Relaxed structures from a DFT study of these cases:
- cleavage on the (100) plane of LiF (Fm-3m)
- the (100) surface of LiF (Fm-3m); cut between atomic planes 1.99 Å apart, with Li and F outermost on both sides

They can include metastable forms, forms that only their symmetry keeps from distorting, and reference structures, such as a clean host or a free molecule. Many lattices were held, and may come from another functional. Learned potentials proposed many of the starting structures, and made any amorphous part.

The crystal (LiF), relaxed in r2SCAN with the lattice free:
{"group": "Fm-3m", "cell": {"a": 3.989}, "sites": [["F", "4b", 0, 0, 0.5], ["Li", "4a", 0, 0, 0]]}

A slab (8 F and 8 Li atoms), relaxed in r2SCAN with the first 4 atoms held:
16
Lattice="2.821 0 0 0 2.821 0 0 0 26.5" pbc="T T F"
Li 0 0 12.234
F 1.41 1.41 12.234
F 0 0 14.229
Li 1.41 1.41 14.229
F 0.009 2.805 6.222
Li 1.42 1.392 6.283
F 1.412 1.401 8.242
Li 2.82 2.811 8.228
Li 1.41 1.407 10.241
F 0.001 2.818 10.238
Li 0.006 0 16.231
F 1.415 1.411 16.229
F 0.013 0 18.22
Li 1.422 1.407 18.228
F 1.423 1.406 20.24
Li 0.012 2.814 20.178

The crystal (LiF), relaxed in PBEsol with the lattice free:
{"group": "Fm-3m", "cell": {"a": 4.008}, "sites": [["F", "4b", 0, 0, 0.5], ["Li", "4a", 0, 0, 0]]}
